Relaxed structures: In0.1875Al0.6875Ga0.125N/GaN on GaN(10−10)

Each layer is strained to the substrate's lattice, and an alloy is one quasirandom cell.

A superlattice of the two layers (Al22Ga36In6N64), relaxed in r2SCAN:
128
Lattice="10.362 0 0 0 6.364 0 0 0 22.069" pbc="T T T"
N 5.954 1.456 0.865
N 0.674 1.582 0.933
In 3.844 1.58 0.916
Al 9.112 1.569 0.95
N 5.718 4.926 0.897
N 0.644 4.789 0.987
Al 3.814 4.801 0.981
Al 9.112 4.787 0.965
Al 1.24 3.175 1.844
In 6.527 3.214 1.823
Al 6.51 6.354 1.835
Al 1.248 0.015 1.854
N 8.651 3.178 1.857
N 3.158 3.304 1.932
N 8.436 6.352 1.856
N 3.132 6.256 1.955
N 5.834 0.015 3.628
N 0.555 0.16 3.598
N 0.612 3.036 3.615
Al 3.895 0.015 3.676
Al 9.036 0.027 3.675
Al 9.1 3.147 3.692
Al 3.853 3.176 3.695
N 5.745 3.176 3.771
N 3.375 4.79 4.479
Al 1.281 1.587 4.586
N 3.22 1.583 4.609
Ga 6.455 1.602 4.619
N 8.444 1.592 4.616
In 1.264 4.793 4.561
Ga 6.515 4.768 4.575
N 8.532 4.764 4.584
N 0.668 1.597 6.416
Al 9.12 1.598 6.415
N 5.705 1.726 6.416
N 6.005 4.664 6.414
Al 9.082 4.749 6.447
Al 3.791 1.607 6.46
In 3.888 4.758 6.504
N 0.627 4.76 6.576
N 8.648 0.011 7.336
N 8.437 3.147 7.329
Al 6.513 3.157 7.343
Al 1.231 0.009 7.378
In 6.527 0.056 7.401
Al 1.237 3.166 7.378
N 3.154 0.136 7.47
N 3.126 3.044 7.476
N 5.818 3.182 9.126
Al 9.03 3.188 9.149
N 0.551 3.298 9.123
N 0.607 6.247 9.148
Al 3.846 0.008 9.238
Al 3.892 3.166 9.199
Al 9.094 6.341 9.175
N 5.73 6.349 9.349
N 8.465 1.58 10.041
N 3.204 4.754 10.049
N 8.429 4.769 10.036
In 1.293 1.608 10.133
N 3.414 1.605 10.123
Ga 6.463 1.602 10.134
Ga 6.466 4.747 10.127
Al 1.272 4.759 10.065
N 0.681 4.766 11.882
Ga 3.86 4.765 11.916
Ga 9.074 4.768 11.904
Ga 3.925 1.592 11.979
N 5.876 1.601 11.985
Ga 9.025 1.587 11.95
N 5.821 4.753 11.959
N 0.592 1.588 12.113
Ga 1.284 3.199 12.905
N 3.241 3.182 12.871
Ga 6.478 3.192 12.899
N 8.426 3.197 12.864
Ga 1.286 6.337 12.898
Ga 6.473 6.345 12.875
N 8.422 6.34 12.86
N 3.246 6.357 12.862
N 0.652 3.195 14.739
Ga 3.879 3.183 14.71
N 5.832 3.182 14.725
Ga 9.065 3.184 14.712
N 0.652 6.347 14.735
Ga 3.881 6.361 14.707
N 5.835 6.361 14.714
Ga 9.062 6.358 14.71
Ga 1.287 1.589 15.64
N 3.242 1.589 15.629
Ga 6.473 1.59 15.636
N 8.428 1.589 15.638
N 3.242 4.773 15.623
Ga 6.474 4.771 15.637
N 8.424 4.771 15.643
Ga 1.291 4.772 15.661
N 0.655 1.593 17.487
Ga 3.878 1.592 17.473
N 5.834 1.597 17.472
Ga 9.065 1.592 17.49
N 0.648 4.772 17.489
Ga 3.885 4.773 17.451
N 5.837 4.769 17.469
Ga 9.062 4.771 17.487
Ga 1.292 3.188 18.409
N 3.247 3.199 18.379
Ga 6.472 3.186 18.401
N 8.424 3.183 18.425
N 3.241 6.35 18.372
Ga 1.289 6.359 18.403
Ga 6.475 6.362 18.374
N 8.427 6.362 18.417
N 5.839 0.002 20.194
N 0.646 3.206 20.246
Ga 3.881 3.21 20.217
N 0.645 6.344 20.24
Ga 3.88 6.345 20.205
N 5.846 3.19 20.252
Ga 9.06 3.196 20.274
Ga 9.062 6.351 20.265
N 3.184 1.593 20.991
Ga 1.253 1.591 21.132
Ga 6.523 1.57 21.114
N 8.481 1.589 21.221
Ga 1.293 4.778 21.197
N 3.256 4.781 21.224
Ga 6.458 4.807 21.166
N 8.431 4.775 21.254
